Relaxed structures: Ca4Sb2Se

Films of Ca4Sb2Se with (11-20) faces were cut to different thicknesses. Each has the bulk's composition, and bare surfaces. Indices refer to the conventional cell of the ordered crystal (P-6m2). The in-plane lattice was held at the bulk's, and all atoms relaxed.

The (11-20) surface of Ca4Sb2Se (P-6m2), 5.0 Å film, relaxed in PBEsol (VASP):
14
Lattice="11.202 0 0 0 8.5751 0 0 0 15.4754" pbc="T T F"
Se 5.601 7.297 5.977
Ca 2.875 7.309 6.089
Ca 8.327 7.309 6.089
Sb 2.208 1.483 6.96
Sb 8.994 1.483 6.96
Ca 5.601 1.346 7.153
Ca 0 3.786 7.181
Ca 5.601 5.633 8.322
Ca 0 8.073 8.294
Sb 2.208 5.771 8.515
Sb 8.994 5.771 8.515
Ca 2.875 3.021 9.386
Ca 8.327 3.021 9.386
Se 5.601 3.01 9.499

The (11-20) surface of Ca4Sb2Se (P-6m2), 7.4 Å film, relaxed in PBEsol (VASP):
21
Lattice="11.202 0 0 0 8.5751 0 0 0 17.9508" pbc="T T F"
Sb 2.211 1.549 6.38
Sb 8.991 1.549 6.38
Se 5.601 7.154 6.455
Ca 5.601 1.443 6.562
Ca 2.853 7.27 6.592
Ca 8.349 7.27 6.592
Ca 0 3.635 6.909
Ca 0 0.102 8.975
Ca 2.904 2.837 8.975
Ca 8.298 2.837 8.975
Se 5.601 2.99 8.975
Sb 1.851 5.709 8.975
Sb 9.351 5.709 8.975
Ca 5.601 5.822 8.975
Ca 0 3.635 11.041
Ca 5.601 1.443 11.389
Ca 2.853 7.27 11.359
Ca 8.349 7.27 11.359
Se 5.601 7.154 11.495
Sb 2.211 1.549 11.571
Sb 8.991 1.549 11.571

The (11-20) surface of Ca4Sb2Se (P-6m2), 9.9 Å film, relaxed in PBEsol (VASP):
28
Lattice="11.202 0 0 0 8.5751 0 0 0 20.4262" pbc="T T F"
Ca 2.919 7.658 6.018
Se 5.601 7.657 6.01
Ca 8.283 7.658 6.018
Ca 0 3.369 7.399
Sb 2.291 1.256 7.933
Sb 8.911 1.256 7.933
Sb 2.296 5.48 7.929
Sb 8.906 5.48 7.929
Ca 5.601 1.081 8.139
Ca 5.601 5.655 8.138
Ca 0 7.654 8.094
Ca 2.787 3.37 10.146
Se 5.601 3.371 10.072
Ca 8.415 3.37 10.146
Ca 2.787 7.657 10.28
Ca 8.415 7.657 10.28
Se 5.601 7.658 10.354
Ca 5.601 1.367 12.288
Ca 0 3.366 12.332
Ca 5.601 5.368 12.288
Sb 2.296 1.193 12.497
Sb 8.906 1.193 12.497
Sb 2.291 5.543 12.493
Sb 8.911 5.543 12.493
Ca 0 7.657 13.027
Ca 2.919 3.37 14.408
Se 5.601 3.37 14.416
Ca 8.283 3.37 14.408

The (11-20) surface of Ca4Sb2Se (P-6m2), 12.4 Å film, relaxed in PBEsol (VASP):
35
Lattice="11.202 0 0 0 8.5751 0 0 0 22.9017" pbc="T T F"
Se 5.601 7.144 6.393
Sb 2.239 1.55 6.507
Sb 8.963 1.55 6.507
Ca 2.851 7.257 6.501
Ca 8.351 7.257 6.501
Ca 5.601 1.426 6.671
Ca 0 3.651 7.03
Ca 0 0.063 8.874
Sb 1.891 5.732 8.903
Sb 9.311 5.732 8.903
Ca 5.601 5.793 8.894
Ca 2.865 2.872 9.1
Ca 8.337 2.872 9.1
Se 5.601 2.958 9.11
Sb 1.807 1.388 11.451
Ca 5.601 1.372 11.451
Sb 9.395 1.388 11.451
Ca 0 4.263 11.451
Ca 2.773 7.13 11.451
Se 5.601 7.104 11.451
Ca 8.429 7.13 11.451
Ca 2.865 2.872 13.802
Ca 8.337 2.872 13.802
Se 5.601 2.958 13.792
Ca 0 0.063 14.028
Sb 1.891 5.732 13.999
Sb 9.311 5.732 13.999
Ca 5.601 5.793 14.007
Ca 0 3.651 15.871
Ca 5.601 1.426 16.23
Sb 2.239 1.55 16.395
Sb 8.963 1.55 16.395
Ca 2.851 7.257 16.401
Ca 8.351 7.257 16.401
Se 5.601 7.144 16.508
